Relaxed structures: I4/mmm In(101) on Cmcm VB(001)

8 cells of In(101) on 6 of VB(001), with [12-1] along [1-10]; the film is strained by −1.7% and −3.0% in the plane and +3.9% along its normal. The learned potential PET-MAD placed the film on the substrate, for up to three pairs of terminations. DFT then relaxed up to 6 Å on each side of the interface, with the rest of the substrate held and the rest of the film rigid, and the same atoms of each slab alone.

The interface (B48In40V48), relaxed in r2SCAN+rVV10:
136
Lattice="-3.0308 7.9992 0 -7.577 -3.9996 0 0 0 38.4" pbc="T T F"
V -6.061 -1.129 7.391
V -3.03 -1.129 7.391
B -7.576 0.426 7.395
B -4.545 0.426 7.395
B -1.514 0.426 7.395
V -7.577 2.871 7.391
V -4.546 2.871 7.391
V -1.515 2.871 7.391
B -9.091 4.425 7.395
B -6.06 4.425 7.395
B -3.03 4.425 7.395
V -3.03 6.871 7.391
V -7.577 -2.822 8.788
B -7.576 -0.534 8.833
B -4.545 -0.534 8.833
B -1.514 -0.534 8.833
V -9.092 1.177 8.788
V -6.061 1.177 8.788
V -3.03 1.177 8.788
B -9.091 3.465 8.833
B -6.061 3.465 8.833
B -3.03 3.465 8.833
V -7.577 5.177 8.788
V -4.546 5.177 8.788
V -6.061 -1.184 10.312
V -3.03 -1.184 10.312
B -7.576 0.495 10.304
B -4.545 0.495 10.304
B -1.515 0.495 10.304
V -7.577 2.815 10.312
V -4.546 2.815 10.312
V -1.515 2.815 10.312
B -9.092 4.495 10.304
B -6.061 4.495 10.304
B -3.03 4.495 10.304
V -3.031 6.815 10.312
V -7.577 -2.824 11.779
B -7.577 -0.508 11.782
B -4.546 -0.508 11.782
B -1.515 -0.508 11.782
V -9.092 1.176 11.779
V -6.061 1.176 11.779
V -3.03 1.176 11.779
B -9.092 3.492 11.782
B -6.061 3.492 11.782
B -3.031 3.492 11.782
V -7.577 5.176 11.779
V -4.546 5.176 11.779
B -7.574 0.5 13.248
B -4.543 0.498 13.249
B -3.028 4.499 13.249
V -6.053 -1.182 13.257
V -3.02 -1.18 13.264
B -1.509 0.497 13.254
V -7.571 2.822 13.269
V -4.543 2.819 13.26
V -1.509 2.818 13.254
B -9.087 4.498 13.258
B -6.058 4.498 13.256
V -3.021 6.82 13.27
V -7.574 -2.828 14.733
B -7.573 -0.503 14.717
B -4.539 -0.506 14.723
B -1.505 -0.503 14.741
V -9.092 1.176 14.728
V -6.06 1.173 14.726
V -3.029 1.17 14.724
B -9.087 3.498 14.748
B -6.06 3.497 14.74
B -3.032 3.497 14.719
V -7.577 5.17 14.734
V -4.547 5.173 14.73
V -6.053 -1.191 16.208
V -3.017 -1.182 16.238
B -7.573 0.511 16.192
B -4.55 0.511 16.192
B -1.509 0.523 16.215
V -4.542 2.801 16.23
V -1.514 2.802 16.196
B -9.088 4.532 16.23
B -6.054 4.518 16.222
B -3.026 4.509 16.191
V -7.57 2.814 16.268
V -3.019 6.821 16.268
B -7.579 -0.524 17.564
B -4.55 -0.503 17.596
V -9.08 1.127 17.637
V -3.053 1.159 17.624
B -2.981 3.503 17.596
V -4.511 5.148 17.637
V -7.59 -2.815 17.678
B -1.546 -0.468 17.663
V -6.058 1.123 17.658
B -6.02 3.522 17.652
B -9.092 3.55 17.667
V -7.555 5.174 17.666
In -7.443 2.742 19.506
In -4.233 3.024 19.528
In -2.989 6.531 19.517
In -7.705 -0.272 19.872
In -4.664 0.101 19.92
In -1.681 0.979 20.037
In -5.912 5.717 19.966
In -6.035 -2.802 20.075
In -3.758 3.365 22.542
In -6.971 2.866 22.597
In -2.621 6.369 22.604
In -8.156 -0.107 22.742
In -4.895 0.384 22.814
In -6.043 -2.626 22.921
In -1.675 0.855 22.895
In -5.824 5.831 22.86
In -7.645 -3.793 25.414
In -6.509 -0.793 25.414
In -3.288 -0.294 25.414
In -8.592 1.706 25.414
In -5.372 2.206 25.414
In -2.152 2.706 25.414
In -7.456 4.706 25.414
In -4.236 5.206 25.414
In -7.979 -1.956 28.172
In -4.759 -1.456 28.172
In -6.843 1.044 28.172
In -3.622 1.544 28.172
In -8.926 3.544 28.172
In -5.706 4.044 28.172
In -2.486 4.544 28.172
In -4.569 7.043 28.172
In -6.229 -2.606 30.944
In -8.313 -0.106 30.944
In -5.093 0.394 30.944
In -1.873 0.894 30.944
In -7.177 2.894 30.944
In -3.956 3.394 30.944
In -6.04 5.894 30.944
In -2.82 6.393 30.944

The strained slab of I4/mmm In(101) alone (In40), relaxed in r2SCAN+rVV10:
40
Lattice="-3.0308 7.9992 0 -7.577 -3.9996 0 0 0 25.6" pbc="T T F"
In -7.581 -2.029 7.454
In -4.362 -1.531 7.454
In -6.445 0.972 7.455
In -3.227 1.469 7.456
In -8.528 3.467 7.454
In -5.308 3.973 7.456
In -2.089 4.467 7.456
In -4.171 6.971 7.457
In -5.936 -2.636 10.126
In -8.019 -0.137 10.126
In -4.799 0.364 10.127
In -1.579 0.864 10.127
In -6.883 2.864 10.127
In -3.663 3.364 10.127
In -5.747 5.864 10.127
In -2.525 6.364 10.127
In -7.448 -3.788 12.791
In -6.312 -0.788 12.791
In -3.092 -0.288 12.791
In -8.395 1.712 12.791
In -5.175 2.212 12.791
In -1.955 2.711 12.791
In -7.259 4.711 12.791
In -4.039 5.211 12.791
In -7.782 -1.95 15.55
In -4.562 -1.451 15.55
In -6.646 1.049 15.55
In -3.425 1.549 15.55
In -8.729 3.549 15.55
In -5.509 4.049 15.55
In -2.289 4.549 15.55
In -4.372 7.049 15.55
In -6.033 -2.6 18.322
In -8.116 -0.101 18.322
In -4.896 0.399 18.322
In -1.676 0.899 18.322
In -6.98 2.899 18.322
In -3.759 3.399 18.322
In -5.843 5.899 18.322
In -2.623 6.399 18.322
